Relaxed structures: I41md TaP(103) on Ia-3 In2O3(110)

3 cells of TaP(103) on 1 of In2O3(110), with [33-1] along [1-1-1]; the film is strained by +2.0% and −4.9% in the plane and +0.9% along its normal. The learned potential PET-MAD placed the film on the substrate, for up to three pairs of terminations. DFT then relaxed up to 6 Å on each side of the interface, with the rest of the substrate held and the rest of the film rigid, and the same atoms of each slab alone.

The interface (48 In, 72 O, 30 P and 30 Ta atoms), relaxed in r2SCAN+rVV10:
180
Lattice="8.7904 0 0 -2.9301 8.2877 0 0 0 48" pbc="T T F"
O 5.238 4.043 7.418
O 7.971 2.082 7.477
O 3.271 1.745 7.649
O 2.665 6.654 7.648
In 1.256 2.319 7.716
In -1.455 4.167 7.838
In 1.458 8.286 7.831
O 0.714 4.318 7.93
In 4.649 6.015 8.008
O -2.014 6.248 7.951
In 4.574 2.972 9.159
O 0.418 7.234 9.345
O 5.415 0.959 9.403
O 0.979 1.196 9.44
In 1.666 5.467 9.42
In 7.533 1.316 9.494
O 3.728 4.884 9.649
O 4.901 7.501 9.643
O 6.699 3.355 9.725
In -1.678 7.342 9.741
O 0.862 4.142 10.94
O 3.621 2.295 11
In 4.191 0.141 11.077
O 6.532 5.861 11.244
In 1.471 2.06 11.338
In 4.378 6.213 11.303
O 2.234 6.554 11.339
O 8.112 1.843 11.572
In -1.255 3.996 11.553
O -0.832 8.263 11.624
In 1.661 5.041 12.845
O 5.007 0.755 12.926
O 5.007 7.531 12.922
O 3.887 4.938 12.986
In 4.199 2.83 13.085
In -1.662 6.974 13.085
O 1.973 2.9 13.245
O 6.29 3.239 13.185
O -0.429 5.159 13.249
In 7.129 1.175 13.326
O 1.973 6.181 14.62
In 4.199 6.355 14.639
O -0.69 8.175 14.556
O -0.429 2.224 14.816
In 4.395 0 14.88
In -1.465 4.144 14.88
O 6.29 6.064 14.944
In 1.661 1.933 15.12
O 3.887 2.107 15.139
O 6.55 0.113 15.203
In -1.269 7.113 16.433
O 6.29 3.129 16.511
O 3.887 5.387 16.514
O -0.429 5.049 16.574
In 7.522 1.314 16.674
In 1.661 5.458 16.674
O 0.853 0.757 16.838
O 1.973 3.35 16.774
O 0.853 7.533 16.834
In 4.199 3.247 16.915
O 3.783 8.286 18.145
In 7.129 4.283 18.228
O -2.24 6.439 18.209
O 3.62 1.735 18.405
In 1.465 2.072 18.468
O -0.69 2.408 18.532
In 4.395 6.216 18.468
O 2.24 5.992 18.728
In 1.661 8.149 18.709
O 5.007 4.146 18.792
In 7.522 0.897 20.022
O 2.077 3.387 20.099
O -0.853 4.899 20.103
O 0.957 0.794 20.163
In 4.199 2.83 20.263
In -1.662 6.974 20.263
O 5.431 1.015 20.426
O 4.903 7.044 20.423
O 0.429 7.383 20.362
In 1.269 5.319 20.503
O 5.17 4.031 21.734
O 7.833 2.037 21.798
In 1.269 2.211 21.817
O 2.501 6.368 21.993
In 4.395 0 22.057
O 3.36 1.92 22.121
In -1.465 4.144 22.057
In 4.592 6.077 22.298
O -1.973 6.25 22.317
O 0.69 4.257 22.38
In 4.597 2.974 23.586
O 5.443 0.886 23.741
O 0.946 1.269 23.712
O 0.432 7.275 23.682
In 7.509 1.303 23.836
In 1.659 5.47 23.849
O 4.951 7.479 23.944
O 6.69 3.399 24.012
O 3.762 4.896 24.008
In -1.645 7.384 24.081
In 4.201 0.108 25.398
O 3.698 2.184 25.37
O 0.761 4.252 25.379
In 1.396 2.087 25.634
O 6.662 5.857 25.662
In 4.424 6.263 25.656
O 2.263 6.633 25.724
O 2.104 0.038 25.933
O 8.004 1.895 25.892
In -1.296 3.973 25.902
O 3.893 4.869 27.07
O 5.113 7.695 27.053
In 1.8 5.014 27.184
In 4.015 2.817 27.333
In -1.693 7.116 27.399
O 1.89 2.878 27.484
O 5.123 0.793 27.849
In 7.279 1.133 27.784
O 6.917 3.314 27.945
O 0.107 5.904 28.032
P 2.475 0.245 29.41
P 6.347 5.78 29.491
P 4.481 3.001 29.709
Ta 4.895 0.602 29.92
Ta 6.867 3.411 29.947
Ta 0.025 6.121 30.017
P 0.057 1.946 30.074
P 2.046 4.732 30.118
P 3.967 7.484 30.11
Ta 2.398 2.333 30.827
Ta -2.439 7.88 30.848
Ta 4.391 5.159 30.878
P 6.147 1.794 31.896
P -0.687 4.561 31.914
P 1.266 7.328 31.9
Ta -0.28 2.183 32.59
Ta 1.685 4.961 32.608
Ta 3.638 7.725 32.606
P 1.728 0.782 32.665
P 3.668 3.534 32.675
P 5.642 6.316 32.682
Ta 4.122 1.158 33.274
Ta 6.07 3.92 33.277
Ta -0.761 6.689 33.29
P 7.837 0.609 34.478
P 0.994 3.369 34.476
P 2.951 6.133 34.48
Ta 1.424 0.997 35.136
Ta 3.377 3.76 35.136
Ta 5.331 6.522 35.136
P 5.373 2.342 35.156
P -1.464 5.104 35.156
P 0.489 7.867 35.156
Ta 7.75 2.74 35.806
Ta 0.913 5.503 35.806
Ta 2.867 8.265 35.806
P 2.686 2.175 37.011
P 4.64 4.937 37.011
P -2.197 7.7 37.011
P 7.127 1.11 37.634
Ta 5.094 2.542 37.63
P 0.29 3.872 37.634
Ta -1.743 5.305 37.63
P 2.243 6.635 37.634
Ta 0.211 8.068 37.63
Ta 0.703 1.508 38.463
Ta 2.656 4.271 38.463
Ta 4.61 7.033 38.463
P 4.484 0.905 39.487
P 6.437 3.667 39.487
P -0.4 6.43 39.487
Ta 6.802 1.338 39.994
Ta -0.035 4.1 39.994
Ta 1.918 6.863 39.994
Ta 2.343 0.349 40.475
Ta 4.296 3.112 40.475
Ta 6.25 5.874 40.475
P 8.689 0.006 40.589
P 1.852 2.768 40.589
P 3.805 5.531 40.589

The strained slab of I41md TaP(103) alone (30 P and 30 Ta atoms), relaxed in r2SCAN+rVV10:
60
Lattice="8.7904 0 0 -2.9301 8.2877 0 0 0 25.6" pbc="T T F"
P 2.608 0.145 7.201
P 4.561 2.908 7.201
P 6.514 5.671 7.201
P 0.03 1.968 7.839
P 1.983 4.731 7.839
P 3.937 7.493 7.839
Ta 4.87 0.618 8.055
Ta 6.824 3.38 8.055
Ta -0.013 6.143 8.055
Ta 2.433 2.341 8.545
Ta 4.386 5.103 8.545
Ta -2.451 7.866 8.545
P 6.185 1.76 9.815
P -0.652 4.523 9.815
P 1.301 7.285 9.815
P 1.753 0.75 10.396
Ta -0.226 2.15 10.402
P 3.707 3.512 10.396
Ta 1.727 4.913 10.402
P 5.66 6.275 10.396
Ta 3.68 7.675 10.402
Ta 4.129 1.141 11.076
Ta 6.082 3.904 11.076
Ta -0.755 6.666 11.076
P 7.883 0.561 12.267
P 1.046 3.324 12.267
P 2.999 6.086 12.267
Ta 1.467 0.954 12.913
P 5.416 2.299 12.932
Ta 3.42 3.717 12.913
P -1.421 5.062 12.932
Ta 5.374 6.479 12.913
P 0.532 7.824 12.932
Ta 7.793 2.698 13.582
Ta 0.956 5.46 13.582
Ta 2.91 8.223 13.582
P 2.729 2.132 14.788
P 4.683 4.895 14.788
P -2.154 7.657 14.788
P 7.17 1.067 15.411
Ta 5.137 2.5 15.407
P 0.333 3.829 15.411
Ta -1.7 5.262 15.407
P 2.286 6.592 15.411
Ta 0.254 8.025 15.407
Ta 0.746 1.465 16.24
Ta 2.699 4.228 16.24
Ta 4.653 6.99 16.24
P 4.526 0.862 17.264
P 6.48 3.625 17.264
P -0.357 6.387 17.264
Ta 6.845 1.295 17.771
Ta 0.008 4.058 17.771
Ta 1.961 6.82 17.771
Ta 2.386 0.306 18.252
Ta 4.339 3.069 18.252
Ta 6.293 5.832 18.252
P 1.895 2.725 18.366
P 3.848 5.488 18.366
P 5.801 8.251 18.366

The interface (48 In, 72 O, 30 P and 30 Ta atoms), relaxed in r2SCAN+rVV10:
180
Lattice="8.7904 0 0 -2.9301 8.2877 0 0 0 46.08" pbc="T T F"
O 0.902 1.306 6.572
O 0.32 7.02 6.564
O 5.418 1.057 6.672
O 3.664 4.838 6.743
In 4.798 3.086 6.788
O 6.845 3.385 6.819
In 1.691 5.518 6.838
In 7.545 1.299 6.872
O 5 7.516 6.862
In -1.684 7.495 7.01
In 4.213 0.156 8.189
O 0.865 4.147 8.153
O 3.604 2.319 8.309
O 6.551 5.867 8.441
In 4.423 6.233 8.429
In 1.469 2.082 8.487
O 2.29 6.598 8.584
In -1.246 4.022 8.736
O 2.134 0.012 8.839
O -0.659 1.901 8.87
O 5.002 0.757 10.129
In 1.678 5.042 10.074
O 3.889 4.952 10.148
O 5.015 7.529 10.133
In 4.196 2.835 10.336
In -1.663 6.976 10.299
O 6.278 3.258 10.401
O -0.416 5.165 10.45
O 1.969 2.919 10.463
In 7.112 1.171 10.56
O 1.973 6.181 11.827
In 4.199 6.355 11.846
O -0.69 8.175 11.763
O -0.429 2.224 12.023
In 4.395 0 12.086
In -1.465 4.144 12.086
O 6.29 6.064 12.15
In 1.661 1.933 12.327
O 3.887 2.107 12.346
O 6.55 0.113 12.41
In -1.269 7.113 13.64
O 6.29 3.129 13.717
O 3.887 5.387 13.721
O -0.429 5.049 13.781
In 7.522 1.314 13.881
In 1.661 5.458 13.881
O 0.853 0.757 14.044
O 1.973 3.35 13.98
O 0.853 7.533 14.04
In 4.199 3.247 14.121
In 7.129 4.283 15.434
O -2.24 6.439 15.415
O 3.783 8.286 15.352
O 3.62 1.735 15.611
In 1.465 2.072 15.675
O -0.69 2.408 15.739
In 4.395 6.216 15.675
O 2.24 5.992 15.934
In 1.661 8.149 15.916
O 5.007 4.146 15.998
In 7.522 0.897 17.229
O 2.077 3.387 17.306
O -0.853 4.899 17.309
O 0.957 0.794 17.369
In 4.199 2.83 17.469
In -1.662 6.974 17.469
O 5.431 1.015 17.633
O 4.903 7.044 17.629
O 0.429 7.383 17.569
In 1.269 5.319 17.71
O 5.17 4.031 18.94
O 7.833 2.037 19.004
In 1.269 2.211 19.023
O 2.501 6.368 19.2
In 4.395 0 19.264
O 3.36 1.92 19.327
In -1.465 4.144 19.264
In 4.592 6.077 19.504
O -1.973 6.25 19.523
O 0.69 4.257 19.587
In 4.592 2.969 20.817
O 0.957 1.243 20.898
O 0.429 7.272 20.894
O 5.431 0.905 20.958
In 7.522 1.314 21.058
In 1.661 5.458 21.058
O 6.713 3.389 21.218
O 3.783 4.901 21.221
O 4.903 7.494 21.158
In -1.661 7.391 21.299
In 4.2 0.152 22.577
O 3.606 2.294 22.563
O 0.827 4.136 22.553
O 6.568 5.889 22.774
In 4.414 6.21 22.839
In 1.451 2.058 22.859
O 2.246 6.569 22.911
O 8.075 1.803 23.116
In -1.302 3.986 23.087
O 2.097 0.011 23.196
In 1.66 4.972 24.373
O 4.903 0.795 24.493
O 3.893 4.926 24.47
In 4.198 2.854 24.643
In -1.623 7.026 24.649
O 5.101 7.448 24.56
O 6.283 3.2 24.728
O 2.047 2.829 24.803
O -0.503 5.221 24.807
In 7.151 1.132 24.959
O -0.294 2.288 26.107
O 1.97 6.034 26.106
In 4.061 6.346 26.167
In 1.418 8.031 26.214
O -0.825 8.092 26.343
In -1.375 4.052 26.365
O 6.475 0.06 26.656
In 1.601 1.873 26.703
O 3.759 2.461 26.9
O 5.725 5.402 26.993
P 6.222 2.78 28.428
P -0.55 5.513 28.413
P 4.214 0 28.654
Ta 3.807 2.386 28.828
Ta 5.788 5.177 28.975
P -0.093 1.008 29.054
P 1.785 3.782 29.06
P 3.76 6.517 29.115
Ta -1.044 7.877 29.07
Ta 6.333 0.634 29.724
Ta -0.565 3.377 29.798
Ta 1.423 6.11 29.831
P 2.573 1.178 30.893
P 4.521 3.934 30.855
P -2.3 6.696 30.895
Ta 0.208 0.786 31.552
P 6.985 2.178 31.609
Ta 2.147 3.547 31.57
P 0.148 4.945 31.63
Ta 4.106 6.302 31.588
P 2.137 7.744 31.618
Ta 4.596 1.82 32.238
Ta 6.551 4.568 32.246
Ta -0.265 7.336 32.24
P 0.881 2.373 33.437
P 2.834 5.133 33.44
P 4.792 7.901 33.442
P 3.338 0.63 34.113
Ta 7.293 1.984 34.094
P 5.291 3.393 34.113
Ta 0.456 4.746 34.094
P -1.546 6.155 34.113
Ta 2.41 7.509 34.094
Ta 0.968 0.242 34.763
Ta 2.921 3.004 34.763
Ta 4.875 5.767 34.763
P 6.03 0.804 35.969
P -0.807 3.567 35.969
P 1.146 6.329 35.969
Ta 3.62 0.434 36.588
P 1.592 1.873 36.592
Ta 5.574 3.197 36.588
P 3.545 4.636 36.592
Ta -1.263 5.959 36.588
P 5.498 7.398 36.592
Ta 8.015 1.474 37.421
Ta 1.178 4.237 37.421
Ta 3.132 7 37.421
P 4.233 2.075 38.445
P 6.187 4.838 38.445
P -0.65 7.6 38.445
Ta 1.915 1.643 38.952
Ta 3.868 4.405 38.952
Ta 5.822 7.168 38.952
Ta 6.376 2.634 39.433
Ta -0.461 5.397 39.433
Ta 1.492 8.159 39.433
P 6.867 0.215 39.547
P 0.03 2.978 39.547
P 1.983 5.74 39.547
